Relaxed structures: CdBr2 on InSe

In the stack, the two sheets are strained by up to about 3% to share a cell.

The stack (Br14Cd7In14Se14), relaxed in r2SCAN+rVV10:
49
Lattice="10.5772 0 0 5.2886 9.1601 0 0 0 26.0056" pbc="T T F"
Se 6.045 0.873 6.991
Se 9.822 2.181 6.992
Se 3.023 3.49 6.992
Se 6.8 4.799 6.992
Se 10.578 6.107 6.991
Se 14.355 7.415 6.992
Se 7.556 8.724 6.992
In 0 0 8.274
In 3.778 1.308 8.275
In 7.555 2.618 8.275
In 11.334 3.927 8.275
In 4.534 5.234 8.275
In 8.312 6.542 8.275
In 12.088 7.852 8.275
In 3.779 1.309 11.061
In 7.552 2.619 11.06
In 11.338 3.93 11.059
In 4.534 5.233 11.063
In 8.313 6.54 11.061
In 12.085 7.853 11.061
In 5.289 9.158 11.056
Se 6.045 0.877 12.349
Se 9.828 2.184 12.325
Se 3.026 3.485 12.35
Se 14.346 7.418 12.339
Se 7.553 8.715 12.339
Se 6.801 4.801 12.353
Se 10.58 6.108 12.353
Br 2.58 0.618 15.866
Br 9.368 1.91 15.881
Br 5.596 3.222 15.85
Br 12.392 4.536 15.855
Br 8.619 5.842 15.851
Br 4.854 7.146 15.866
Br 11.645 8.45 15.855
Cd 0.309 0.169 17.434
Cd 7.105 1.478 17.431
Cd 3.331 2.787 17.429
Cd 10.131 4.098 17.432
Cd 6.354 5.403 17.429
Cd 13.151 6.713 17.43
Cd 9.375 8.02 17.43
Br 4.845 1.041 19
Br 11.643 2.352 19.001
Br 7.864 3.661 19
Br 4.086 4.967 18.999
Br 10.886 6.276 19.001
Br 7.111 7.586 19.001
Br 13.908 8.891 19.001
